Relaxed structures: Ir(001) on Hf-ended SrHfO3(010) (orthorhombic perovskite structure)

The metal film is strained to fit the substrate, and the learned potential PET-MAD placed it. DFT then relaxed the substrate's upper half and the film's two nearest planes, with the rest of the film rigid.

The substrate's slab alone (8 Hf, 24 O and 8 Sr atoms), relaxed in r2SCAN+rVV10:
40
Lattice="5.7537 5.781 0 -5.7537 5.781 0 0 0 25.2963" pbc="T T F"
O -0.382 3.041 5.5
O -2.494 5.931 5.5
O 3.259 5.931 5.5
O -0.383 8.822 5.5
Sr -0.099 5.559 5.641
Sr -2.777 8.449 5.641
Sr 2.976 8.449 5.641
Sr -0.099 11.34 5.641
O 1.665 4.096 7.228
O -4.542 6.987 7.227
O 1.212 6.987 7.227
O 1.665 9.878 7.228
Hf 0.007 2.865 7.483
Hf -2.884 5.756 7.483
Hf 2.87 5.756 7.483
Hf 0.007 8.646 7.483
O -1.626 1.633 7.822
O -1.251 4.524 7.822
O 4.503 4.524 7.822
O -1.626 7.414 7.822
O 0.385 2.862 9.562
O -3.264 5.752 9.561
O 2.49 5.752 9.561
O 0.385 8.643 9.562
Sr -0.06 0.102 9.686
Sr -2.82 2.993 9.685
Sr 2.934 2.993 9.685
Sr -0.06 5.884 9.686
O -1.487 1.511 11.303
O -1.396 4.402 11.305
O 4.358 4.402 11.305
O -1.487 7.293 11.303
Hf 0.057 2.924 11.493
Hf -2.94 5.814 11.493
Hf 2.814 5.814 11.493
Hf 0.057 8.705 11.493
O 1.364 1.398 11.79
O -4.249 4.29 11.789
O 1.505 4.29 11.789
O 1.364 7.179 11.79

The strained film alone (36 Ir atoms), relaxed in r2SCAN+rVV10:
36
Lattice="5.7537 5.781 0 -5.7537 5.781 0 0 0 25.2963" pbc="T T F"
Ir 0.841 2.804 14.073
Ir -1.077 4.731 14.073
Ir 2.759 4.731 14.073
Ir -2.995 6.658 14.073
Ir 0.841 6.658 14.073
Ir 4.677 6.658 14.073
Ir -1.077 8.585 14.073
Ir 2.759 8.585 14.073
Ir 0.841 10.512 14.073
Ir 0.842 0.877 15.883
Ir -1.076 2.804 15.883
Ir 2.76 2.804 15.883
Ir -2.994 4.731 15.883
Ir 0.842 4.731 15.883
Ir 4.678 4.731 15.883
Ir -1.076 6.658 15.883
Ir 2.76 6.658 15.883
Ir 0.842 8.585 15.883
Ir 0.843 2.805 17.814
Ir -1.075 4.732 17.814
Ir 2.76 4.732 17.814
Ir -2.993 6.659 17.814
Ir 0.843 6.659 17.814
Ir 4.678 6.659 17.814
Ir -1.075 8.586 17.814
Ir 2.76 8.586 17.814
Ir 0.843 10.513 17.814
Ir 0.843 0.878 19.731
Ir -1.075 2.805 19.731
Ir 2.76 2.805 19.731
Ir -2.993 4.732 19.731
Ir 0.843 4.732 19.731
Ir 4.678 4.732 19.731
Ir -1.075 6.659 19.731
Ir 2.76 6.659 19.731
Ir 0.843 8.586 19.731
